Relaxed crystal structures

LaGaTcO5 (Pbam), relaxed in r2SCAN:
{"group": "Pbam", "cell": {"a": 7.934, "b": 8.865, "c": 5.674}, "sites": [["La", "4g", 0.1463, 0.1717, 0], ["Tc", "4f", 0, 0.5, 0.2788], ["Ga", "4h", 0.4006, 0.36, 0.5], ["O", "4e", 0, 0, 0.2752], ["O", "4g", 0.1518, 0.4484, 0], ["O", "4h", 0.1744, 0.4232, 0.5], ["O", "8i", 0.4059, 0.2097, 0.2564]]}

CaTcSiO5 (C2/c), relaxed in r2SCAN:
{"group": "C2/c", "cell": {"a": 6.631, "b": 8.756, "c": 7.171, "beta": 114.34}, "sites": [["Ca", "4e", 0, 0.1666, 0.25], ["Tc", "4b", 0.5, 0, 0.5], ["Si", "4e", 0, 0.1834, 0.75], ["O", "4e", 0, 0.5763, 0.75], ["O", "8f", 0.18, 0.0675, 0.9128], ["O", "8f", 0.3925, 0.212, 0.3758]]}

NaOsSiO5 (C2/c), relaxed in HSE06:
{"group": "C2/c", "cell": {"a": 6.669, "b": 8.596, "c": 7.173, "beta": 115.79}, "sites": [["Na", "4e", 0, 0.1692, 0.25], ["Os", "4b", 0.5, 0, 0.5], ["Si", "4e", 0, 0.1846, 0.75], ["O", "4e", 0, 0.5654, 0.75], ["O", "8f", 0.1917, 0.0678, 0.9051], ["O", "8f", 0.4032, 0.2083, 0.3811]]}

KTcO(AsO4) (Pna21), relaxed in r2SCAN:
{"group": "Pna2_1", "cell": {"a": 13.193, "b": 6.609, "c": 10.932}, "sites": [["K", "4a", 0.3739, 0.7741, 0.686], ["K", "4a", 0.1101, 0.6956, 0.9264], ["Tc", "4a", 0.3771, 0.5066, 0.9811], ["Tc", "4a", 0.246, 0.2557, 0.7347], ["As", "4a", 0.4986, 0.326, 0.7311], ["As", "4a", 0.1812, 0.5099, 0.4821], ["O", "4a", 0.489, 0.4962, 0.8453], ["O", "4a", 0.5022, 0.4616, 0.6003], ["O", "4a", 0.3956, 0.1727, 0.7177], ["O", "4a", 0.5972, 0.1651, 0.7528], ["O", "4a", 0.221, 0.9563, 0.3575], ["O", "4a", 0.2161, 0.0577, 0.609], ["O", "4a", 0.1051, 0.3116, 0.4482], ["O", "4a", 0.1025, 0.7051, 0.5096], ["O", "4a", 0.2635, 0.5355, 0.3634], ["O", "4a", 0.2601, 0.47, 0.6021]]}

CaReSiO5 (C2/c), relaxed in r2SCAN:
{"group": "C2/c", "cell": {"a": 6.663, "b": 8.756, "c": 7.243, "beta": 114.63}, "sites": [["Ca", "4e", 0, 0.1674, 0.25], ["Re", "4b", 0.5, 0, 0.5], ["Si", "4e", 0, 0.1832, 0.75], ["O", "4e", 0, 0.5756, 0.75], ["O", "8f", 0.1797, 0.0674, 0.9117], ["O", "8f", 0.3927, 0.2124, 0.3742]]}

AgTcO(AsO4) (C2/c), relaxed in r2SCAN:
{"group": "C2/c", "cell": {"a": 6.85, "b": 8.899, "c": 7.329, "beta": 115.24}, "sites": [["Ag", "4e", 0, 0.1737, 0.25], ["Tc", "4b", 0.5, 0, 0.5], ["As", "4e", 0, 0.185, 0.75], ["O", "4e", 0, 0.5625, 0.75], ["O", "8f", 0.188, 0.0696, 0.9181], ["O", "8f", 0.3949, 0.2095, 0.3802]]}

NaVTcO5 (C2/c), relaxed in r2SCAN:
{"group": "C2/c", "cell": {"a": 6.861, "b": 8.871, "c": 7.322, "beta": 114.21}, "sites": [["Na", "4e", 0, 0.1787, 0.25], ["Tc", "4b", 0.5, 0, 0.5], ["V", "4e", 0, 0.18, 0.75], ["O", "4e", 0, 0.561, 0.75], ["O", "8f", 0.1937, 0.0632, 0.9091], ["O", "8f", 0.4024, 0.2089, 0.3867]]}

NaGeRuO5 (C2/c), relaxed in r2SCAN:
{"group": "C2/c", "cell": {"a": 6.645, "b": 8.836, "c": 7.168, "beta": 114.79}, "sites": [["Na", "4e", 0, 0.1688, 0.25], ["Ru", "4b", 0.5, 0, 0.5], ["Ge", "4e", 0, 0.189, 0.75], ["O", "4e", 0, 0.5638, 0.75], ["O", "8f", 0.1944, 0.0654, 0.9255], ["O", "8f", 0.3889, 0.2021, 0.3886]]}

NaTcO(AsO4) (C2/c), relaxed in HSE06:
{"group": "C2/c", "cell": {"a": 6.784, "b": 8.804, "c": 7.277, "beta": 115.05}, "sites": [["Na", "4e", 0, 0.1761, 0.25], ["Tc", "4b", 0.5, 0, 0.5], ["As", "4e", 0, 0.1836, 0.75], ["O", "4e", 0, 0.5638, 0.75], ["O", "8f", 0.1861, 0.0661, 0.9167], ["O", "8f", 0.3947, 0.2109, 0.381]]}
